TaTi2MoCo2 (Fmm2)

This crystal was built from TaNb2MoCo2 (Fmm2; itself a constructed crystal) by replacing Nb by Ti.

Structure relaxed by r2SCAN in a DFT program. Relaxed separately: the hybrid HSE06.

Computing times, on virtual CPUs of a shared AMD EPYC server
Method | k-points | One run
r2SCAN | 10×10×10 | 80 s on 1 CPU
r2SCAN+rVV10 | 10×10×10 | 74 s on 1 CPU
HSE06 | 8×8×8 | 83 s on 6 CPUs
One run is the wall time to compute the 6-atom cell from scratch, at fixed geometry with those k-points, plus any analysis of its bands, orbitals and charges, which differs between methods.

The properties listed below are for a state with no moment on Co. The plasma energy is the unscreened one, from the bands' slopes on the Fermi surface, which was sampled on a fine grid of its own, and not on the k-mesh. It is not the plasmon's energy, which is shifted by transitions between bands. Among metals that have been measured, Drude fits to optical data mostly come within 10% of such values for simple and noble metals. They are up to about 40% lower for transition metals and their compounds, and lower still for strongly correlated ones. The mean over directions is a root mean square. Spin-orbit coupling can matter with Ta: in tests on metals with 5d elements, it lowered the plasma energy by 5% typically and 17% at most. The resistivity is only the part that phonons cause in a perfect, ordered crystal, by the Boltzmann equation with harmonic phonons and no thermal expansion. In tests, half of 74 compounds measured 1.1 to 2 times r2SCAN's value, or 1.2 to 2.1 times PBEsol's, in part from their defects. A quarter measured more, carbides often several times as much, and a few about a third less than was computed. Spin-orbit coupling is left out, and can matter with Ta: in tests with Ta, W, Re, Ir and Pt, leaving it out put the resistivity 4 to 36% low. With a mean free path under about 3 nm a real metal's resistivity begins to saturate. That is left out, and may be why PBEsol puts titanium's and vanadium's about 25% high. Vanadium's is 60% high in r2SCAN, which makes its coupling too strong. The mean over directions is the inverse of the mean conductivity, and is near a polycrystal's value. HSE06 tends to make a metal's bands too wide and its moments too large, so a GGA is often nearer to measurement.

The crystal is orthorhombic, Fmm2 (No. 42), with a = 4.947 Å, b = 8.554 Å, c = 8.193 Å. Its sites are Co 8b (1/4, 1/4, 0.092); Ti 8c (0, 0.163, 0.343); Mo 4a (0, 0, 0.680); Ta 4a (0, 0, 0.002).

Method | Formation energy (eV/atom) | Volume per atom (Å³) | Resistivity from phonons at 300 K (mean over directions), in μΩ cm | Drude plasma energy (mean over directions), in eV
r2SCAN | −0.155 | 14.45 | 106.5 | 2.58
HSE06 | 0.010 | 14.29 | n/a | n/a

It has no band gap in r2SCAN, and the states at the Fermi level are mainly Ti d and Co d. It has none in HSE06 either. The machine-learned potential SevenNet-l3i5 disagrees on the formation energy, giving −0.329 eV/atom.

At 0 K, r2SCAN finds no imaginary vibration in a supercell of 384 atoms.